Relaxed structures from a DFT study of interstitial Mg in Al7BN8 (Cm)

They can include metastable forms and reference structures, such as a clean host or a free molecule. Learned potentials proposed many of the starting structures, and made any amorphous part.

A periodic cell (Al105B15MgN120, charge +2), relaxed in r2SCAN:
241
Lattice="9.7746 -9.1373 5.2844 -9.7746 -9.1373 -5.2844 4.8652 -9.1373 -10.5552" pbc="T T T"
Al 0.033 -22.841 -13.144
Al 0.035 -19.817 -13.148
N -1.878 -19.701 -13.099
N -1.873 -16.961 -13.085
Al 0.034 -16.848 -13.142
Al -4.804 -16.729 -13.136
N 0.804 -21.33 -12.302
B -2.451 -18.295 -12.3
N 0.635 -18.33 -12.275
Al -2.347 -15.279 -12.315
N -4.2 -15.209 -12.28
N 0.888 -15.399 -12.241
N 2.95 -21.32 -10.679
N -1.927 -18.279 -10.694
N 2.98 -15.255 -10.663
N -1.993 -12.094 -10.709
Al 4.834 -21.333 -10.553
Al -0.029 -18.288 -10.562
Al -4.894 -15.231 -10.566
N -1.768 -15.215 -10.561
Al -0.052 -12.163 -10.62
N 3.119 -24.33 -10.51
Al 0.107 -21.32 -10.547
N 3.083 -18.27 -10.536
Al 0.103 -15.251 -10.526
Al 4.87 -15.242 -10.547
N 3.115 -12.191 -10.546
Al -2.405 -16.718 -9.667
Al -2.436 -13.733 -9.673
N 0.568 -13.658 -9.681
N 0.59 -10.682 -9.683
Al 2.473 -10.684 -9.666
N 5.457 -10.629 -9.653
N 5.497 -25.899 -9.638
Al 2.472 -22.845 -9.621
N 5.511 -22.806 -9.616
N 0.591 -19.779 -9.644
Al 2.466 -19.763 -9.646
N 5.378 -19.811 -9.648
N 0.575 -16.789 -9.628
Al 2.453 -16.791 -9.634
N -4.287 -16.731 -9.643
N 5.474 -16.74 -9.626
N -4.307 -13.728 -9.634
Al 2.466 -13.686 -9.642
N 5.477 -13.737 -9.639
N 8.192 -23.079 -8.045
Al 0.062 -19.811 -7.872
Al 4.887 -19.721 -7.855
Al 0.043 -16.737 -7.856
Al 4.905 -16.736 -7.855
Al 9.795 -16.685 -7.862
Al 0.04 -13.711 -7.882
Al 4.929 -13.688 -7.865
Al 0.062 -10.651 -7.875
Al 4.932 -10.667 -7.867
N 3.048 -22.953 -7.787
Al 4.959 -22.842 -7.837
N 2.993 -19.654 -7.794
N 2.996 -16.87 -7.796
N -1.873 -16.624 -7.811
N 7.902 -16.61 -7.802
N -1.874 -13.826 -7.828
N 7.895 -13.834 -7.801
Al -4.831 -13.708 -7.85
N 3.008 -13.579 -7.811
N -6.768 -10.805 -7.807
N 3.012 -10.777 -7.828
Al -4.853 -10.671 -7.841
N -1.859 -10.534 -7.799
N 3.048 -7.473 -7.765
N 7.599 -19.878 -7.737
N 10.44 -21.368 -7.065
N 0.656 -21.328 -7.026
Al 2.486 -21.312 -6.983
N 0.789 -18.27 -7.018
B 2.411 -18.266 -6.997
N 5.479 -18.225 -6.968
Al 7.319 -18.191 -6.959
N -4.078 -15.243 -7.017
B -2.455 -15.237 -7.012
N 0.625 -15.217 -7.004
Al 2.465 -15.22 -6.984
N 5.68 -15.215 -7.02
B 7.309 -15.205 -6.998
N 10.41 -15.201 -6.984
B -7.334 -12.205 -7.004
N -4.248 -12.187 -7
Al -2.406 -12.187 -6.991
N 0.801 -12.182 -7.035
B 2.428 -12.183 -7.011
N 5.515 -12.178 -7.008
Al 7.354 -12.188 -6.989
N -4.079 -9.139 -7.018
B -2.444 -9.138 -6.994
N 0.65 -9.143 -7.006
Al 2.492 -9.139 -6.977
N 5.686 -9.141 -7.025
N 5.597 -21.261 -6.936
N 10.695 -18.098 -6.91
B 7.034 -20.886 -6.746
N 2.926 -18.271 -5.391
N 12.752 -18.165 -5.367
N -1.924 -15.235 -5.397
N 7.844 -15.224 -5.411
N -6.81 -12.195 -5.411
N 2.96 -12.181 -5.415
N -1.91 -9.154 -5.408
N 2.978 -6.092 -5.395
Al 0.128 -18.268 -5.263
Al 4.821 -18.253 -5.261
Al -0.026 -15.217 -5.283
N 3.104 -15.226 -5.259
Al 4.98 -15.226 -5.269
Al 9.741 -15.211 -5.269
Al -4.906 -12.191 -5.283
N -1.759 -12.19 -5.271
Al 0.118 -12.185 -5.269
Al 4.859 -12.179 -5.293
N 8.005 -12.185 -5.27
N -6.654 -9.155 -5.283
Al -0.007 -9.154 -5.282
Al -4.771 -9.15 -5.266
N 3.13 -9.15 -5.255
Al 5.006 -9.14 -5.268
N -1.732 -6.146 -5.292
Al 0.139 -6.125 -5.271
N 3.069 -21.321 -5.237
Al 4.914 -21.315 -5.179
N 7.989 -18.247 -5.249
Al 9.845 -18.245 -5.208
N 0.572 -19.836 -4.38
Al 2.448 -19.826 -4.358
Al -2.394 -16.785 -4.36
N 5.47 -16.765 -4.355
Al 7.346 -16.755 -4.357
Al 2.458 -16.712 -4.371
N -4.281 -13.689 -4.362
Al -2.4 -13.67 -4.374
N 0.604 -13.728 -4.36
Al 2.483 -13.728 -4.37
N 5.478 -13.681 -4.383
Al 7.357 -13.673 -4.393
N 10.375 -13.726 -4.359
N -4.28 -10.695 -4.368
Al -2.397 -10.705 -4.373
N 5.488 -10.686 -4.373
Al 7.369 -10.692 -4.385
Al -7.29 -10.641 -4.379
N 0.609 -10.648 -4.355
Al 2.488 -10.637 -4.363
Al -7.262 -7.664 -4.381
N 0.625 -7.66 -4.364
Al 2.504 -7.659 -4.366
N -4.279 -7.595 -4.359
Al -2.387 -7.613 -4.371
N 0.591 -4.57 -4.364
Al 2.475 -4.556 -4.356
N 5.45 -19.752 -4.339
Al 7.327 -19.702 -4.311
N 0.568 -16.718 -4.349
N 10.372 -16.703 -4.335
Al 12.249 -16.638 -4.273
Al 0.092 -16.754 -2.561
Al 9.825 -16.762 -2.561
Al 4.932 -16.75 -2.581
Al 0.091 -13.688 -2.58
Al 4.95 -13.737 -2.615
Al 9.837 -13.705 -2.589
N 7.922 -13.605 -2.566
Al 0.081 -10.691 -2.575
Al 4.958 -10.645 -2.605
Al 0.094 -7.64 -2.587
Al 4.957 -7.644 -2.574
Al -4.575 -4.852 -2.624
Al 0.096 -4.639 -2.584
N 7.913 -16.887 -2.527
N 3.007 -16.649 -2.539
N 3.04 -13.826 -2.514
N -1.83 -13.551 -2.533
N -1.838 -10.808 -2.525
N 7.921 -10.791 -2.541
N 3.045 -10.552 -2.503
N 3.042 -7.764 -2.515
N -1.814 -7.567 -2.525
N -1.834 -4.87 -2.541
N 3.026 -4.462 -2.518
N -1.841 -16.802 -2.438
N 5.728 -12.194 -1.81
B 7.375 -12.223 -1.799
N 0.601 -18.321 -1.746
Al 2.463 -18.301 -1.718
B 2.459 -15.255 -1.733
N 0.822 -15.227 -1.729
N 5.541 -15.236 -1.734
Al 7.38 -15.244 -1.723
N 10.6 -15.23 -1.737
B 12.23 -15.223 -1.695
Al -2.394 -15.111 -1.672
B -2.432 -12.172 -1.732
N 0.688 -12.191 -1.686
Al 2.53 -12.187 -1.662
Al -2.395 -9.182 -1.709
N 0.832 -9.16 -1.728
N 5.538 -9.159 -1.688
B 2.455 -9.148 -1.722
Al 7.38 -9.135 -1.72
B -2.371 -6.238 -1.707
N 0.672 -6.134 -1.707
Al 2.509 -6.116 -1.699
Al -2.303 -3.302 -1.706
N 0.804 -3.082 -1.748
N 2.998 -15.274 -0.199
N 7.904 -12.257 -0.244
Al 5.141 -12.208 -0.082
N 2.978 -9.143 -0.101
Al 0.024 -18.253 -0.002
Al 0.131 -15.216 0.031
Al 4.896 -15.241 -0.018
Al 9.804 -12.215 -0.031
Al 4.88 -9.168 0.036
Al 0.075 -9.116 0.002
N 8.02 -9.135 0.02
N 3.142 -6.104 0.027
Al 5.018 -6.104 0.026
Al 0.14 -3.055 0.015
N 3.197 -12.159 0.137
Al 7.503 -10.738 0.722
Al 2.512 -13.796 0.849
Al 7.473 -13.779 0.862
N 5.601 -13.727 0.871
Al 2.338 -10.62 0.88
N 5.505 -7.663 0.943
Al 2.483 -7.579 0.913
Al 2.492 -4.61 0.909
N 5.55 -10.685 0.966
Mg 4.015 -12.018 2.169
N 7.9 -10.941 2.546
Al 9.791 -10.722 2.675
Al 6.06 -10.543 2.755
B 7.295 -8.606 3.855

A periodic cell (Al105B15MgN120), relaxed in r2SCAN:
241
Lattice="9.7746 -9.1373 5.2844 -9.7746 -9.1373 -5.2844 4.8652 -9.1373 -10.5552" pbc="T T T"
Al 0.044 -22.862 -13.147
Al 0.042 -19.819 -13.141
N -1.878 -19.678 -13.091
N -1.992 -16.924 -13.098
Al -0.161 -16.907 -13.105
Al -4.845 -16.747 -13.143
N 0.459 -15.229 -12.525
N 0.788 -21.338 -12.306
B -2.511 -18.301 -12.286
N 0.633 -18.302 -12.276
N -4.254 -15.229 -12.291
Al -2.423 -15.229 -12.273
N 2.947 -21.332 -10.684
N -1.936 -18.279 -10.694
N -1.936 -12.178 -10.694
Al -0.031 -18.294 -10.554
Al -4.893 -15.228 -10.569
N -1.779 -15.228 -10.553
Al 0.1 -15.229 -10.592
Al -0.031 -12.163 -10.554
N 3.093 -24.366 -10.546
Al 0.107 -21.33 -10.549
N 3.114 -18.292 -10.534
Al 4.892 -15.23 -10.496
N 3.114 -12.166 -10.534
N 3.044 -15.229 -10.369
Al 2.467 -22.876 -9.653
N 0.591 -16.773 -9.681
Al -2.411 -16.723 -9.654
Al -2.411 -13.734 -9.655
N 0.591 -13.684 -9.682
N 5.436 -25.912 -9.649
N 5.435 -22.821 -9.649
N 0.589 -19.782 -9.644
Al 2.471 -19.779 -9.645
N 5.482 -19.838 -9.644
Al 2.49 -16.804 -9.598
N 5.514 -16.756 -9.634
N -4.29 -16.732 -9.646
N -4.29 -13.725 -9.646
Al 2.49 -13.653 -9.598
N 5.514 -13.703 -9.634
N 0.589 -10.675 -9.644
Al 2.471 -10.678 -9.645
N 5.482 -10.62 -9.644
Al 4.929 -22.848 -7.859
Al 0.053 -19.818 -7.865
Al 4.924 -19.78 -7.869
Al 9.817 -19.775 -7.857
Al 4.939 -16.772 -7.866
Al 0.056 -16.738 -7.884
Al 9.818 -16.732 -7.863
Al -4.824 -13.693 -7.86
Al 0.056 -13.719 -7.885
Al 4.939 -13.686 -7.866
Al -4.814 -10.656 -7.863
Al 4.923 -10.678 -7.869
Al 0.053 -10.64 -7.865
N 3.024 -22.964 -7.813
N 7.783 -22.671 -7.814
Al 9.614 -22.688 -7.821
N 7.897 -19.917 -7.807
N 3.015 -19.681 -7.805
N 3.016 -16.916 -7.76
N -1.859 -16.63 -7.816
N 7.907 -16.624 -7.806
N -1.858 -13.828 -7.816
N 7.907 -13.833 -7.806
N 3.016 -13.542 -7.76
N -6.723 -10.766 -7.809
N 3.014 -10.777 -7.805
N -1.862 -10.531 -7.818
N 3.024 -7.493 -7.813
N 0.64 -21.327 -7.004
Al 2.481 -21.324 -6.984
N 5.662 -21.3 -7.011
B 7.264 -21.294 -7.002
N 10.407 -21.293 -6.992
N 0.798 -18.276 -7.032
B 2.44 -18.273 -6.997
N 5.523 -18.279 -6.998
Al 7.361 -18.268 -6.991
N 10.563 -18.256 -7.022
N -4.066 -15.228 -7.025
B -2.441 -15.228 -7.007
N 0.645 -15.229 -7.019
Al 2.486 -15.229 -6.992
N 5.682 -15.229 -7.032
B 7.32 -15.229 -7.013
N 10.405 -15.229 -6.999
N -4.231 -12.172 -7.004
Al -2.391 -12.176 -6.997
N 0.798 -12.182 -7.032
B 2.439 -12.185 -6.997
N 5.522 -12.178 -6.998
Al 7.361 -12.19 -6.991
B -7.299 -12.142 -6.988
N 5.662 -9.158 -7.011
N -4.081 -9.106 -7.016
B -2.433 -9.118 -7.006
N 0.64 -9.131 -7.004
Al 2.481 -9.134 -6.984
N -1.937 -9.105 -5.451
N 2.956 -18.287 -5.391
N 12.722 -18.263 -5.399
N -1.915 -15.228 -5.416
N 7.846 -15.228 -5.418
N -6.76 -12.161 -5.4
N 2.956 -12.171 -5.391
N 3.003 -6.091 -5.425
N 3.136 -21.309 -5.265
Al 5 -21.305 -5.251
Al 0.111 -18.283 -5.273
Al 4.856 -18.278 -5.286
N 8.006 -18.274 -5.271
Al 9.882 -18.264 -5.264
Al -0.017 -15.229 -5.3
N 3.116 -15.229 -5.261
Al 4.993 -15.229 -5.277
Al 9.746 -15.228 -5.286
Al -4.873 -12.161 -5.282
N -1.766 -12.171 -5.267
Al 0.111 -12.175 -5.273
Al 4.856 -12.179 -5.286
N 8.006 -12.182 -5.272
Al 5 -9.152 -5.251
N -6.618 -9.114 -5.261
Al -4.734 -9.1 -5.257
Al -0.023 -9.11 -5.285
N 3.136 -9.149 -5.264
Al 0.215 -6.092 -5.296
N 0.584 -19.835 -4.365
Al 2.474 -19.839 -4.364
N 5.493 -19.759 -4.355
Al 7.369 -19.756 -4.371
Al -2.398 -16.787 -4.38
N 5.482 -16.776 -4.38
Al 7.366 -16.783 -4.389
N 0.595 -16.73 -4.376
Al 2.475 -16.724 -4.382
N 10.363 -16.723 -4.366
Al 12.242 -16.718 -4.369
N -4.28 -13.675 -4.371
Al -2.397 -13.67 -4.381
N 0.595 -13.728 -4.376
Al 2.475 -13.734 -4.382
N 5.482 -13.682 -4.38
Al 7.366 -13.674 -4.389
N 10.363 -13.734 -4.366
Al -2.376 -10.663 -4.373
N 5.493 -10.698 -4.356
Al 7.369 -10.701 -4.371
Al -7.276 -10.621 -4.38
N -4.264 -10.644 -4.358
N 0.585 -10.623 -4.365
Al 2.474 -10.619 -4.363
Al -7.351 -7.66 -4.394
N 0.691 -7.638 -4.404
Al 2.541 -7.641 -4.389
Al -2.308 -7.502 -4.355
N 0.691 -4.546 -4.404
Al 2.54 -4.541 -4.389
N -4.337 -7.451 -4.292
B -3.756 -6.092 -3.46
N -1.629 -7.92 -2.698
N -1.629 -4.263 -2.698
N 7.91 -16.875 -2.557
Al 0.053 -16.762 -2.599
Al 9.832 -16.758 -2.589
Al 4.943 -16.741 -2.614
Al 0.054 -13.695 -2.599
Al 4.943 -13.716 -2.614
Al 9.832 -13.7 -2.588
N 7.91 -13.582 -2.557
Al 0.062 -10.682 -2.581
Al 4.96 -10.663 -2.579
Al 0.184 -7.698 -2.626
Al 4.951 -7.626 -2.576
Al 0.184 -4.486 -2.626
N -1.855 -16.854 -2.537
N 3.023 -16.616 -2.533
N 3.023 -13.841 -2.533
N -1.855 -13.603 -2.538
N -1.86 -10.889 -2.514
N 7.913 -10.789 -2.533
N 3.052 -10.554 -2.524
N 3.036 -7.738 -2.523
N 3.036 -4.445 -2.523
N 0.796 -15.229 -1.759
B 2.404 -15.229 -1.756
N 10.623 -15.229 -1.775
B -2.429 -12.205 -1.753
Mg -2.16 -6.092 -1.849
N 0.661 -18.26 -1.721
Al 2.501 -18.267 -1.71
Al -2.399 -15.228 -1.717
N 5.535 -15.228 -1.737
Al 7.397 -15.229 -1.741
B 12.228 -15.229 -1.75
N 0.661 -12.198 -1.721
Al 2.501 -12.191 -1.71
N 5.693 -12.213 -1.731
B 7.341 -12.202 -1.721
Al -2.365 -9.247 -1.722
N 0.892 -9.188 -1.722
B 2.476 -9.178 -1.703
N 5.544 -9.147 -1.72
Al 7.384 -9.144 -1.712
N 0.592 -6.092 -1.731
Al 2.473 -6.091 -1.711
N 0.891 -2.996 -1.722
Al -2.365 -2.935 -1.723
N 7.837 -12.215 -0.167
N 2.89 -15.229 -0.133
Al 4.727 -15.228 -0.123
N 8.139 -15.229 -0.088
N 3.014 -9.159 -0.116
Al 0.092 -15.229 0.001
Al -0.029 -12.184 -0.014
N 3.157 -12.207 0.023
Al 5.04 -12.22 0.028
Al 9.752 -12.211 0
Al 4.902 -9.159 0.002
Al 0.134 -9.146 0.01
N 8.009 -9.148 0.018
N 3.128 -6.092 0.012
Al 5.009 -6.091 0.012
Al 0.134 -3.038 0.011
Al 7.466 -13.818 0.93
Al 2.423 -13.661 0.891
Al 2.499 -10.7 0.904
N 5.511 -10.676 0.927
Al 7.398 -10.657 0.911
Al 2.516 -7.597 0.904
N 5.495 -7.645 0.913
Al 2.516 -4.586 0.904
N 5.438 -13.869 0.992
Al 9.836 -10.638 2.703
N 7.914 -10.43 2.771
B 7.345 -9.115 3.532
Al 9.746 -9.137 5.27

A periodic cell (Al105B15MgN120, charge -2), relaxed in r2SCAN:
241
Lattice="9.7746 -9.1373 5.2844 -9.7746 -9.1373 -5.2844 4.8652 -9.1373 -10.5552" pbc="T T T"
Al -4.936 -16.793 -13.177
Al 0.042 -16.768 -13.151
Al 0.047 -22.866 -13.144
Al 0.059 -19.775 -13.148
N -1.853 -16.864 -13.087
Al 0.036 -13.698 -13.138
N -1.851 -19.628 -13.045
N 0.797 -21.322 -12.315
B -2.45 -18.276 -12.279
N 0.65 -18.267 -12.279
N -4.268 -15.248 -12.302
Al -2.431 -15.239 -12.277
N 0.777 -15.245 -12.295
N 2.955 -21.327 -10.7
N -1.915 -18.263 -10.66
N 2.953 -15.223 -10.694
N -1.876 -12.181 -10.706
Al 0.105 -21.322 -10.562
Al -0.025 -18.268 -10.57
N 3.116 -18.273 -10.558
Al -4.925 -15.201 -10.582
N -1.755 -15.242 -10.556
Al 4.855 -15.24 -10.554
Al 0.016 -12.168 -10.557
N 3.109 -24.405 -10.528
Al 0.111 -15.238 -10.537
N 3.093 -12.144 -10.529
Al 4.773 -9.117 -10.476
Al 2.481 -22.899 -9.654
N 5.474 -22.81 -9.65
N 0.598 -19.773 -9.664
Al 2.481 -19.769 -9.67
N 5.47 -19.823 -9.652
Al 2.483 -16.785 -9.654
N -4.309 -16.714 -9.653
Al -2.421 -16.711 -9.658
N -4.2 -13.726 -9.69
Al -2.347 -13.733 -9.679
N 5.476 -13.724 -9.685
N 5.497 -10.661 -9.694
N 5.495 -25.879 -9.649
N 0.608 -16.785 -9.638
N 5.469 -16.735 -9.644
N 0.594 -13.688 -9.64
Al 2.477 -13.652 -9.638
N 0.615 -10.672 -9.642
Al 2.539 -10.555 -9.571
Al 4.933 -22.858 -7.869
Al 0.05 -19.799 -7.9
Al 4.949 -19.79 -7.869
Al 9.809 -19.805 -7.876
Al 0.065 -16.758 -7.864
Al 4.94 -16.765 -7.86
Al 9.801 -16.728 -7.881
Al -4.704 -13.775 -7.908
Al 0.056 -13.737 -7.855
Al 4.931 -13.681 -7.884
Al 0.105 -10.654 -7.857
Al -4.697 -10.575 -7.904
Al 4.838 -10.606 -7.915
N 3.022 -22.89 -7.832
N 7.906 -22.722 -7.811
N 7.905 -19.917 -7.822
N 3.026 -19.654 -7.836
N 3.025 -16.899 -7.813
N -1.844 -16.641 -7.819
N 7.891 -16.621 -7.808
N 7.9 -13.864 -7.766
N -1.859 -13.835 -7.809
N 3.025 -13.662 -7.809
N -1.832 -10.536 -7.801
N 2.961 -11.006 -7.703
N 2.955 -7.263 -7.709
Al 2.573 -9.13 -7.18
N 5.736 -21.321 -7.056
N 10.514 -18.255 -7.059
Mg -7.061 -12.163 -7.111
N 0.646 -21.295 -7.012
Al 2.512 -21.287 -7.011
B 7.34 -21.321 -7.03
N 10.397 -21.316 -7.007
N 0.803 -18.301 -7.013
B 2.463 -18.291 -7.011
N 5.533 -18.276 -7.002
Al 7.378 -18.274 -6.982
N -4.009 -15.275 -7.009
B -2.42 -15.259 -6.995
N 0.65 -15.256 -6.994
Al 2.492 -15.267 -6.987
N 5.684 -15.224 -7.028
B 7.326 -15.223 -6.998
N 10.406 -15.236 -6.997
N -4.28 -12.176 -7.01
Al -2.401 -12.179 -6.992
N 0.781 -12.229 -7.005
B 2.432 -12.241 -6.981
N 5.515 -12.154 -7.039
Al 7.353 -12.164 -7.006
N -3.989 -9.087 -6.999
B -2.396 -9.096 -6.987
N 0.69 -9.127 -7.021
N 5.728 -9.135 -7.013
N 12.676 -18.27 -5.622
N 3.252 -21.295 -5.353
N 2.955 -18.301 -5.444
N -1.882 -15.244 -5.415
N 7.856 -15.238 -5.39
N 2.962 -12.229 -5.364
N -1.856 -9.114 -5.403
N 2.933 -6.004 -5.396
Al 5.102 -21.313 -5.294
Al 0.143 -18.31 -5.254
Al 4.872 -18.296 -5.28
N 8.039 -18.258 -5.269
Al 9.925 -18.259 -5.261
Al 0.006 -15.258 -5.276
N 3.117 -15.256 -5.254
Al 4.997 -15.236 -5.269
Al 9.767 -15.247 -5.272
N -1.764 -12.188 -5.26
Al 0.117 -12.197 -5.262
Al 4.858 -12.184 -5.316
N 8.001 -12.179 -5.274
Al -4.75 -9.127 -5.267
Al 0.045 -9.116 -5.311
N 3.123 -9.125 -5.334
Al 4.992 -9.13 -5.289
Al -4.847 -12.178 -5.221
N -6.628 -9.119 -5.25
Al 0.149 -6.039 -5.248
N -6.689 -12.181 -5.087
N 5.59 -19.769 -4.399
Al 7.449 -19.762 -4.383
Al -2.4 -16.783 -4.406
N 0.621 -16.774 -4.35
Al 2.507 -16.756 -4.357
N 5.485 -16.785 -4.359
Al 7.384 -16.79 -4.36
N 10.397 -16.721 -4.351
N 0.596 -13.753 -4.355
Al 2.483 -13.76 -4.358
N -4.241 -13.711 -4.358
Al -2.374 -13.693 -4.369
N 5.489 -13.682 -4.382
Al 7.367 -13.674 -4.389
N 10.365 -13.725 -4.373
N -4.221 -10.652 -4.359
Al -2.355 -10.672 -4.378
N 5.479 -10.685 -4.383
Al 7.356 -10.688 -4.391
N 0.61 -10.632 -4.38
Al 2.496 -10.62 -4.425
Al -7.288 -7.633 -4.363
N -4.254 -7.574 -4.369
Al -2.374 -7.573 -4.384
N 0.621 -7.595 -4.368
Al 2.512 -7.624 -4.421
N 0.55 -19.947 -4.283
Al 2.575 -19.894 -4.34
Al 12.316 -16.84 -4.289
Al -7.271 -10.607 -4.319
N 0.536 -4.388 -4.279
Al 2.578 -4.431 -4.328
N 3.262 -19.479 -2.684
N 3.256 -4.84 -2.666
N -1.862 -16.845 -2.597
Al 0.054 -16.735 -2.572
Al 4.952 -16.734 -2.575
Al 9.888 -16.74 -2.573
Al 0.058 -13.696 -2.579
Al 4.945 -13.72 -2.605
Al 9.829 -13.673 -2.605
Al 0.074 -10.678 -2.603
Al 4.932 -10.646 -2.613
N 3.024 -10.547 -2.553
Al 0.072 -7.63 -2.596
Al 4.939 -7.63 -2.593
N 7.954 -16.857 -2.519
N 3.03 -16.528 -2.502
N 3.035 -13.817 -2.523
N -1.852 -13.585 -2.519
N 7.907 -13.56 -2.536
N -1.835 -10.788 -2.533
N 7.905 -10.792 -2.543
N 3.02 -7.835 -2.533
N -1.847 -7.493 -2.538
N -1.976 -4.73 -2.526
Al -0.146 -4.708 -2.541
N 0.478 -3.034 -1.963
N 5.675 -12.18 -1.769
B 7.288 -12.187 -1.766
N 0.807 -9.152 -1.757
B 2.453 -9.156 -1.769
N 0.637 -18.243 -1.686
Al 2.501 -18.163 -1.697
Al -2.392 -15.248 -1.698
N 0.812 -15.21 -1.742
B 2.463 -15.207 -1.736
N 5.556 -15.215 -1.721
Al 7.401 -15.22 -1.711
N 10.545 -15.153 -1.71
B 12.22 -15.155 -1.693
B -2.431 -12.194 -1.734
N 0.65 -12.182 -1.731
Al 2.487 -12.179 -1.727
Al -2.379 -9.142 -1.727
N 5.539 -9.148 -1.733
Al 7.379 -9.142 -1.728
Al 2.518 -6.193 -1.731
B -2.488 -6.104 -1.725
N 0.65 -6.111 -1.725
Al -2.41 -3.016 -1.698
N 7.778 -12.185 -0.15
N 2.983 -15.216 -0.123
Al 9.615 -12.171 -0.116
N 2.96 -9.143 -0.134
Al 0.114 -15.223 0.015
Al 4.868 -15.231 -0.011
N 8.037 -15.192 0.031
Al -0.011 -12.187 -0.014
N 3.11 -12.183 0.004
Al 4.974 -12.187 -0.008
N 8.034 -9.157 0
Al 0.126 -9.144 0.002
Al 4.848 -9.132 -0.026
N 3.127 -6.108 0.019
Al 5.01 -6.093 0.007
Al 0.096 -3.038 -0.026
Al 2.485 -13.676 0.903
N 5.456 -13.725 0.909
Al 7.31 -13.742 0.901
Al 2.485 -10.693 0.896
N 5.446 -10.636 0.882
Al 7.303 -10.619 0.86
Al 2.486 -7.593 0.909
N 5.491 -7.649 0.895
Al 2.506 -4.614 0.954
B 10.895 -12.164 1.835
N 7.79 -10.512 2.678
Al 9.617 -10.488 2.754
B 7.273 -9.11 3.49
